Relaxed crystal structures

Cs2ReCl6 (Fm-3m), relaxed in PBE:
{"group": "Fm-3m", "cell": {"a": 10.621}, "sites": [["Cs", "8c", 0.25, 0.25, 0.25], ["Re", "4a", 0, 0, 0], ["Cl", "24e", 0.224, 0, 0]]}

CrCl3 (R-3c), relaxed in PBE:
{"group": "R-3c", "cell": {"a": 6.017, "c": 16.175}, "sites": [["Cr", "6b", 0, 0, 0], ["Cl", "18e", 0.6482, 0, 0.25]]}

CsCrCl4 (C2/c), relaxed in PBE:
{"group": "C2/c", "cell": {"a": 7.659, "b": 17.641, "c": 6.072, "beta": 98.63}, "sites": [["Cr", "4e", 0, 0.0552, 0.25], ["Cs", "4e", 0, 0.3223, 0.25], ["Cl", "8f", 0.8292, 0.0429, 0.8934], ["Cl", "8f", 0.8057, 0.147, 0.3395]]}

Cs3CrCl6 (P21/c), relaxed in PBE:
{"group": "P2_1/n", "cell": {"a": 7.896, "b": 8.016, "c": 11.233, "beta": 88.94}, "sites": [["Cr", "2a", 0, 0, 0], ["Cs", "2d", 0, 0, 0.5], ["Cs", "4e", 0.5134, 0.9494, 0.2535], ["Cl", "4e", 0.0728, 0.0163, 0.2041], ["Cl", "4e", 0.7574, 0.1689, 0.0382], ["Cl", "4e", 0.163, 0.2444, 0.959]]}
